Relaxed surfaces of Th2OsSb (P21/m)

Miller indices refer to the conventional cell with roughly a = 6.3 Å, b = 4.2 Å, c = 8.7 Å, beta = 109.4°. A slab's termination, or an adsorbate's site, needn't be the most stable one. Unless it was free, the lattice is the bulk crystal's, which may come from another functional.

A (10-1) slab (4 Os, 4 Sb and 8 Th atoms), relaxed in r2SCAN+rVV10:
16
Lattice="4.1881 0 0 0 8.8811 0 0 0 25.1801" pbc="T T F"
Sb 3.141 3.436 7.879
Th 1.047 5.901 8.299
Os 3.141 7.784 8.323
Th 1.047 0.905 8.529
Th 3.141 2.945 11.04
Th 3.141 7.964 11.01
Os 1.047 1.076 11.527
Sb 1.047 5.431 11.505
Sb 3.141 1.033 13.675
Os 3.141 5.388 13.653
Th 1.047 3.518 14.14
Th 1.047 7.38 14.17
Th 3.141 5.559 16.651
Th 3.141 0.562 16.881
Os 1.047 7.561 16.857
Sb 1.047 3.027 17.301

A (10-1) slab with Sb4Th4 beyond the crystal's formula (6 Os, 10 Sb and 16 Th atoms), relaxed in r2SCAN+rVV10:
32
Lattice="4.1881 0 0 0 17.7622 0 0 0 25.1801" pbc="T T F"
Sb 3.141 3.193 7.693
Sb 3.141 7.713 7.739
Sb 3.141 12.356 7.907
Th 1.047 5.446 8.306
Th 1.047 14.757 8.341
Os 3.141 16.604 8.338
Th 1.047 0.821 8.527
Th 1.047 9.999 8.507
Th 3.141 2.928 10.958
Th 3.141 7.992 11.028
Th 3.141 16.818 11.027
Th 3.141 11.825 11.116
Sb 1.047 5.471 11.443
Os 1.047 9.911 11.418
Os 1.047 1.058 11.495
Sb 1.047 14.288 11.544
Sb 3.141 1.057 13.637
Sb 3.141 9.873 13.737
Os 3.141 14.287 13.685
Os 3.141 5.433 13.763
Th 1.047 3.52 14.064
Th 1.047 7.352 14.152
Th 1.047 12.416 14.222
Th 1.047 16.288 14.154
Th 3.141 5.345 16.673
Th 3.141 14.524 16.653
Th 3.141 0.587 16.839
Os 1.047 16.503 16.842
Th 3.141 9.899 16.874
Sb 1.047 2.988 17.273
Sb 1.047 7.632 17.441
Sb 1.047 12.151 17.487

A (10-1) slab with Sb4Th4 beyond the crystal's formula (2 Os, 6 Sb and 8 Th atoms), relaxed in r2SCAN+rVV10:
16
Lattice="4.1881 0 0 0 8.8811 0 0 0 25.1801" pbc="T T F"
Sb 3.141 3.252 7.702
Sb 3.141 7.657 7.704
Th 1.047 5.454 8.372
Th 1.047 1.015 8.507
Th 3.141 2.94 11.012
Th 3.141 7.962 11.015
Os 1.047 1.01 11.428
Sb 1.047 5.451 11.524
Sb 3.141 1.013 13.657
Os 3.141 5.454 13.753
Th 1.047 3.523 14.168
Th 1.047 7.382 14.165
Th 3.141 5.448 16.673
Th 3.141 1.009 16.808
Sb 1.047 3.211 17.478
Sb 1.047 7.687 17.476
